Relaxed crystal structures

BeGeP2 (Pna21), relaxed in HSE06:
{"group": "Pna2_1", "cell": {"a": 6.318, "b": 7.293, "c": 6.034}, "sites": [["Be", "4a", 0.0844, 0.6248, 0], ["Ge", "4a", 0.0841, 0.1251, 0.0007], ["P", "4a", 0.0913, 0.1382, 0.3876], ["P", "4a", 0.0742, 0.6121, 0.3607]]}

BeGeAs2 (Pca21), relaxed in HSE06:
{"group": "Pca2_1", "cell": {"a": 6.607, "b": 7.62, "c": 12.522}, "sites": [["Be", "4a", 0.4185, 0.8744, 0], ["Be", "4a", 0.7501, 0.3755, 0.25], ["Ge", "4a", 0.418, 0.3753, -0.0005], ["Ge", "4a", 0.7499, 0.8749, 0.251], ["As", "4a", 0.4263, 0.3889, 0.1947], ["As", "4a", 0.4075, 0.8608, 0.1812], ["As", "4a", 0.7587, 0.8898, 0.4448], ["As", "4a", 0.7391, 0.3606, 0.429]]}

BeSiAs2 (Pna21), relaxed in HSE06:
{"group": "Pna2_1", "cell": {"a": 12.976, "b": 7.496, "c": 6.198}, "sites": [["Be", "4a", 0.6674, 0.5, 0.0003], ["Be", "4a", 0.918, 0.7476, 0], ["Si", "4a", 0.6662, 0.0013, 0.0004], ["Si", "4a", 0.9159, 0.2525, -0.0004], ["As", "4a", 0.6701, 0.0101, 0.3829], ["As", "4a", 0.6633, 0.4914, 0.3653], ["As", "4a", 0.9184, 0.2409, 0.3825], ["As", "4a", 0.9143, 0.7602, 0.3648]]}

BeSiSb2 (I-42d), relaxed in HSE06:
{"group": "I-42d", "cell": {"a": 5.795, "c": 11.588}, "sites": [["Be", "4a", 0, 0, 0], ["Si", "4b", 0, 0, 0.5], ["Sb", "8d", 0.2285, 0.25, 0.125]]}
